Relaxed structures: Si/Si0.0625Ge0.9375 on Si(001)

Each layer is strained to the substrate's lattice, and an alloy is one quasirandom cell.

A superlattice of the two layers (Ge45Si51), relaxed in r2SCAN:
96
Lattice="7.682 0 0 0 7.682 0 0 0 33.6487" pbc="T T T"
Si 3.84 0 0.696
Si 0.007 3.843 0.683
Si 3.834 3.841 0.687
Si 0.001 7.68 0.691
Si 1.919 3.842 2.042
Si 5.762 3.842 2.031
Si 1.919 7.681 2.044
Si 5.762 7.681 2.041
Si 1.92 1.921 3.398
Si 5.762 1.923 3.394
Si 1.92 5.761 3.4
Si 5.762 5.759 3.395
Si 3.842 1.921 4.753
Si 7.681 1.921 4.754
Si 3.842 5.761 4.754
Si 7.681 5.761 4.755
Si -0.001 0 6.111
Si 3.842 0 6.11
Si 0 3.841 6.112
Si 3.841 3.841 6.111
Si 1.921 0 7.468
Si 5.761 0 7.468
Si 1.921 3.841 7.468
Si 5.761 3.841 7.468
Si 1.921 1.921 8.825
Si 5.761 1.921 8.825
Si 1.921 5.761 8.825
Si 5.761 5.761 8.825
Si 3.842 1.921 10.182
Si 7.681 1.921 10.181
Si 3.842 5.761 10.182
Si 7.681 5.761 10.182
Si 0 0.001 11.537
Si 3.841 0 11.537
Si 3.843 3.841 11.541
Si 7.68 3.841 11.54
Si 1.92 -0.001 12.892
Si 5.762 -0.001 12.893
Si 1.92 3.842 12.893
Si 5.762 3.842 12.904
Si 1.919 1.92 14.247
Si 1.921 5.762 14.248
Si 5.764 1.914 14.256
Si 5.762 5.768 14.258
Si 0.005 1.915 15.604
Si 3.837 1.914 15.6
Si 0.005 5.768 15.602
Si 3.836 5.768 15.602
Ge 3.814 0.001 17.017
Ge 0.001 3.842 16.992
Ge 3.84 3.841 16.99
Ge 0.028 7.681 17.018
Ge 1.92 3.843 18.45
Ge 5.762 3.842 18.449
Si 1.921 0 18.45
Ge 5.762 7.681 18.45
Ge 1.92 1.894 19.876
Ge 5.762 1.921 19.9
Ge 1.921 5.789 19.879
Ge 5.762 5.762 19.903
Ge 0.005 1.917 21.344
Ge 3.836 1.917 21.343
Ge 3.836 5.765 21.347
Ge 0.006 5.765 21.353
Ge 0.001 0.006 22.808
Ge 3.84 0.001 22.8
Ge 0.005 3.835 22.803
Ge 3.836 3.84 22.796
Ge 1.925 0.006 24.257
Ge 5.757 0.006 24.255
Ge 1.925 3.835 24.258
Ge 5.758 3.835 24.257
Ge 1.948 1.92 25.724
Ge 5.734 1.916 25.728
Ge 1.921 5.762 25.698
Ge 5.761 5.766 25.703
Ge 0.003 1.915 27.154
Si 3.837 1.915 27.153
Ge 0.003 5.767 27.153
Ge 3.838 5.766 27.153
Ge 0.027 0.001 28.621
Ge 3.814 0.027 28.594
Ge 0 3.841 28.596
Ge 3.841 3.812 28.57
Si 1.927 0.005 30.037
Ge 5.756 0.004 30.037
Ge 1.927 3.837 30.037
Ge 5.755 3.836 30.038
Ge 1.921 1.893 31.469
Ge 5.761 1.92 31.494
Ge 1.928 5.789 31.459
Ge 5.754 5.762 31.485
Ge 0.006 1.916 32.94
Ge 3.835 1.916 32.942
Ge 0.006 5.766 32.929
Ge 3.835 5.766 32.941
